Relaxed structures: Pnnm OsSb2(010) on P21/c LaVO4(001)

5 cells of OsSb2(010) on 2 of LaVO4(001), with [101] along [100]; the film is strained by +4.4% and −2.8% in the plane and −0.6% along its normal. The learned potential PET-MAD placed the film on the substrate, for up to three pairs of terminations. DFT then relaxed up to 6 Å on each side of the interface, with the rest of the substrate held and the rest of the film rigid, and the same atoms of each slab alone.

The interface (24 La, 96 O, 35 Os, 70 Sb and 24 V atoms), relaxed in r2SCAN+rVV10:
249
Lattice="6.707 0 0 0 14.5158 0 0 0 57.6" pbc="T T F"
O 3.799 4.621 6.881
O 3.799 11.879 6.881
O 3.355 1.456 7.473
O 3.355 8.714 7.473
O 1.444 6.176 7.551
O 1.444 13.434 7.551
V 2.485 4.872 7.917
V 2.485 12.13 7.917
O 1.301 3.582 8.104
O 1.301 10.84 8.104
La 5.758 4.83 8.292
O 5.638 7.222 8.331
La 5.758 12.088 8.292
O 5.638 14.48 8.331
La 1.194 1.166 8.641
La 1.194 8.424 8.641
V 4.459 1.186 8.675
V 4.459 8.444 8.675
O 5.48 2.527 9.072
O 5.48 9.785 9.072
O 3.42 5.187 9.335
O 3.42 12.445 9.335
O 3.435 0.877 10.016
O 3.435 8.135 10.016
O 1.069 6.583 10.296
O 1.069 13.841 10.296
O 5.733 4.795 10.822
O 5.733 12.053 10.822
O 0.88 2.116 10.876
O 0.88 9.374 10.876
V 6.675 6.089 11.471
V 6.675 13.347 11.471
La 3.283 6.136 11.565
La 3.283 13.394 11.565
O 3.135 3.654 11.805
O 3.135 10.912 11.805
O 5.528 0.034 11.886
O 5.528 7.292 11.886
La 5.341 2.502 11.963
La 5.341 9.759 11.963
V 1.964 2.448 12.149
V 1.964 9.706 12.149
O 2.899 1.128 12.715
O 1.052 5.652 12.691
O 2.899 8.386 12.715
O 1.052 12.91 12.691
O 0.87 2.857 13.375
O 0.87 10.115 13.375
O 5.294 4.401 13.595
O 5.294 11.659 13.595
O 5.112 1.606 14.279
O 3.265 6.13 14.255
O 5.112 8.864 14.279
O 3.265 13.388 14.255
V 4.216 4.827 14.836
V 4.216 12.085 14.836
La 0.826 4.766 14.997
La 0.826 12.023 14.997
O 0.661 7.24 15.14
O 0.661 14.497 15.14
O 3.056 3.611 15.218
O 3.056 10.869 15.218
La 2.89 1.137 15.361
La 2.89 8.395 15.361
V 6.207 1.198 15.522
V 6.207 8.456 15.522
O 0.452 2.501 16.104
O 5.312 5.235 16.08
O 0.452 9.759 16.104
O 5.312 12.493 16.08
O 5.13 0.772 16.764
O 5.13 8.03 16.764
O 2.847 6.486 16.984
O 2.847 13.744 16.984
O 0.817 4.757 17.644
O 0.817 12.015 17.644
O 2.665 2.023 17.668
O 2.665 9.281 17.668
V 1.769 6.06 18.226
V 1.769 13.318 18.226
La 5.086 6.121 18.387
La 5.086 13.379 18.387
O 4.921 3.647 18.53
O 4.921 10.905 18.53
O 0.608 0.018 18.608
O 0.608 7.276 18.608
La 0.443 2.492 18.75
La 0.443 9.75 18.75
V 3.76 2.431 18.911
V 3.76 9.689 18.911
O 4.712 1.128 19.493
O 2.865 5.652 19.469
O 4.712 8.386 19.493
O 2.865 12.91 19.469
O 2.682 2.857 20.153
O 2.682 10.115 20.153
O 0.4 4.401 20.373
O 0.4 11.659 20.373
O 5.077 6.13 21.033
O 5.077 13.388 21.033
O 0.217 1.606 21.057
O 0.217 8.864 21.057
V 6.036 4.828 21.613
V 6.021 12.071 21.607
La 2.677 4.774 21.763
La 2.642 12.032 21.81
O 2.494 0.002 21.897
O 4.886 3.598 21.929
O 2.407 7.238 21.851
O 4.864 10.849 22.008
La 4.729 1.111 22.168
La 4.657 8.37 22.208
V 1.32 1.206 22.274
V 1.258 8.418 22.306
O 2.178 2.558 22.908
O 0.444 5.183 22.87
O 2.259 9.687 22.926
O 0.408 12.447 22.853
O 0.073 7.95 23.448
O 0.257 0.71 23.477
O 4.428 6.171 23.553
O 4.606 13.687 23.784
O 4.396 2.105 24.349
O 2.575 11.982 24.564
O 2.416 4.727 24.949
V 3.487 6.085 24.98
O 4.54 9.325 24.966
La 0.113 6.102 25.113
O 2.335 7.351 25.052
V 3.546 13.314 25.08
La 0.102 13.323 25.158
O 2.351 0.008 25.443
La 2.028 2.387 25.443
La 2.242 9.7 25.494
O 0.149 10.913 25.539
O 6.474 3.671 25.553
V 5.313 2.374 25.761
O 6.334 1.024 26.02
V 5.774 9.686 26.15
O 4.653 6.114 26.174
O 0.151 8.368 26.329
O 4.603 12.945 26.309
O 3.973 2.599 26.809
O 5.177 10.186 27.634
Sb 3.65 7.806 28.706
Sb 2.308 10.753 28.746
Sb 1.031 13.667 28.678
Sb 6.428 2.097 28.837
Sb 5.095 4.962 28.755
Os 4.669 10.055 29.737
Os 2.008 1.361 29.843
Os 5.995 7.182 29.849
Os 3.327 12.968 29.822
Os 0.67 4.302 29.905
Sb 4.431 0.799 30.626
Sb 3.109 3.737 30.615
Sb 1.766 6.669 30.617
Sb 0.409 9.55 30.595
Sb 5.795 12.425 30.559
Sb 1.078 0.8 32.122
Sb 5.095 6.629 32.128
Sb 3.773 9.541 32.088
Sb 2.426 12.42 32.117
Sb 6.442 3.717 32.156
Os 5.388 1.395 33.034
Os 4.047 4.301 33.04
Os 2.711 7.222 33.04
Os 1.371 10.114 33.025
Os 0.025 13.015 33.016
Sb 3 1.982 33.973
Sb 1.659 4.885 33.973
Sb 0.318 7.788 33.973
Sb 5.683 10.692 33.973
Sb 4.342 13.595 33.973
Sb 6.355 1.988 35.434
Sb 5.014 4.891 35.434
Sb 3.672 7.794 35.434
Sb 2.331 10.698 35.434
Sb 0.99 13.601 35.434
Os 2.043 1.405 36.368
Os 0.702 4.308 36.368
Os 6.067 7.211 36.368
Os 4.726 10.114 36.368
Os 3.385 13.018 36.368
Sb 4.437 0.831 37.302
Sb 3.095 3.734 37.302
Sb 1.754 6.637 37.302
Sb 0.413 9.54 37.302
Sb 5.778 12.443 37.302
Sb 1.081 0.83 38.763
Sb 6.446 3.733 38.763
Sb 5.105 6.636 38.763
Sb 3.763 9.539 38.763
Sb 2.422 12.442 38.763
Os 5.392 1.399 39.699
Os 4.051 4.302 39.699
Os 2.71 7.205 39.699
Os 1.368 10.109 39.699
Os 0.027 13.012 39.699
Sb 3 1.982 40.634
Sb 1.659 4.885 40.634
Sb 0.318 7.788 40.634
Sb 5.683 10.692 40.634
Sb 4.342 13.595 40.634
Sb 6.355 1.988 42.095
Sb 5.014 4.891 42.095
Sb 3.672 7.794 42.095
Sb 2.331 10.698 42.095
Sb 0.99 13.601 42.095
Os 2.043 1.405 43.029
Os 0.702 4.308 43.029
Os 6.067 7.211 43.029
Os 4.726 10.114 43.029
Os 3.385 13.018 43.029
Sb 4.437 0.831 43.963
Sb 3.095 3.734 43.963
Sb 1.754 6.637 43.963
Sb 0.413 9.54 43.963
Sb 5.778 12.443 43.963
Sb 1.081 0.83 45.424
Sb 6.446 3.733 45.424
Sb 5.105 6.636 45.424
Sb 3.763 9.539 45.424
Sb 2.422 12.442 45.424
Os 5.407 1.407 46.366
Os 4.065 4.31 46.366
Os 2.724 7.213 46.366
Os 1.382 10.116 46.366
Os 0.041 13.019 46.366
Sb 3.006 1.996 47.25
Sb 1.664 4.899 47.25
Sb 0.323 7.802 47.25
Sb 5.689 10.705 47.25
Sb 4.347 13.608 47.25
Sb 6.353 1.958 48.836
Sb 5.012 4.861 48.836
Sb 3.671 7.764 48.836
Sb 2.329 10.667 48.836
Sb 0.988 13.57 48.836
Os 2.123 1.422 49.536
Os 0.782 4.325 49.536
Os 6.147 7.228 49.536
Os 4.806 10.131 49.536
Os 3.464 13.034 49.536
Sb 4.365 0.714 50.745
Sb 3.024 3.618 50.745
Sb 1.683 6.521 50.745
Sb 0.341 9.424 50.745
Sb 5.707 12.327 50.745

The strained slab of Pnnm OsSb2(010) alone (35 Os and 70 Sb atoms), relaxed in r2SCAN+rVV10:
105
Lattice="6.707 0 0 0 14.5158 0 0 0 35.84" pbc="T T F"
Sb 6.356 2.063 6.901
Sb 5.014 4.966 6.901
Sb 3.673 7.869 6.901
Sb 2.332 10.772 6.901
Sb 0.99 13.675 6.901
Os 1.937 1.368 8.066
Os 0.595 4.271 8.066
Os 5.961 7.174 8.066
Os 4.619 10.077 8.066
Os 3.278 12.98 8.067
Sb 4.403 0.834 8.811
Sb 3.062 3.737 8.811
Sb 1.72 6.64 8.811
Sb 0.379 9.543 8.811
Sb 5.744 12.446 8.811
Sb 1.032 0.798 10.341
Sb 6.398 3.701 10.341
Sb 5.056 6.604 10.341
Sb 3.715 9.507 10.341
Sb 2.373 12.41 10.341
Os 5.345 1.392 11.248
Os 4.004 4.295 11.248
Os 2.663 7.198 11.248
Os 1.321 10.101 11.248
Os 6.687 13.005 11.248
Sb 2.957 1.969 12.19
Sb 1.616 4.872 12.19
Sb 0.274 7.775 12.19
Sb 5.64 10.679 12.19
Sb 4.299 13.582 12.19
Sb 6.312 1.975 13.651
Sb 4.971 4.878 13.651
Sb 3.629 7.782 13.651
Sb 2.288 10.685 13.651
Sb 0.946 13.588 13.651
Os 2 1.392 14.585
Os 0.659 4.295 14.585
Os 6.024 7.198 14.585
Os 4.683 10.101 14.585
Os 3.341 13.005 14.585
Sb 4.394 0.818 15.519
Sb 3.052 3.721 15.519
Sb 1.711 6.624 15.519
Sb 0.369 9.527 15.519
Sb 5.735 12.43 15.519
Sb 1.037 0.817 16.98
Sb 6.403 3.72 16.98
Sb 5.062 6.623 16.98
Sb 3.72 9.526 16.98
Sb 2.379 12.429 16.98
Os 5.349 1.386 17.916
Os 4.008 4.289 17.916
Os 2.666 7.192 17.916
Os 1.325 10.096 17.916
Os 6.691 12.999 17.916
Sb 2.957 1.969 18.851
Sb 1.616 4.872 18.851
Sb 0.274 7.775 18.851
Sb 5.64 10.679 18.851
Sb 4.299 13.582 18.851
Sb 6.312 1.975 20.312
Sb 4.971 4.878 20.312
Sb 3.629 7.782 20.312
Sb 2.288 10.685 20.312
Sb 0.946 13.588 20.312
Os 2 1.392 21.246
Os 0.659 4.295 21.246
Os 6.024 7.198 21.246
Os 4.683 10.101 21.246
Os 3.341 13.005 21.246
Sb 4.394 0.818 22.18
Sb 3.052 3.721 22.18
Sb 1.711 6.624 22.18
Sb 0.369 9.527 22.18
Sb 5.735 12.43 22.18
Sb 1.037 0.817 23.641
Sb 6.403 3.72 23.641
Sb 5.062 6.623 23.641
Sb 3.72 9.526 23.641
Sb 2.379 12.429 23.641
Os 5.363 1.394 24.582
Os 4.022 4.297 24.582
Os 2.68 7.2 24.582
Os 1.339 10.103 24.582
Os 6.705 13.006 24.582
Sb 2.963 1.983 25.467
Sb 1.621 4.886 25.467
Sb 0.28 7.789 25.467
Sb 5.645 10.692 25.467
Sb 4.304 13.595 25.467
Sb 6.31 1.945 27.053
Sb 4.969 4.848 27.053
Sb 3.627 7.751 27.053
Sb 2.286 10.654 27.053
Sb 0.945 13.557 27.053
Os 2.08 1.409 27.753
Os 0.738 4.312 27.753
Os 6.104 7.215 27.753
Os 4.763 10.118 27.753
Os 3.421 13.021 27.753
Sb 4.322 0.701 28.962
Sb 2.981 3.605 28.962
Sb 1.639 6.508 28.962
Sb 0.298 9.411 28.962
Sb 5.664 12.314 28.962
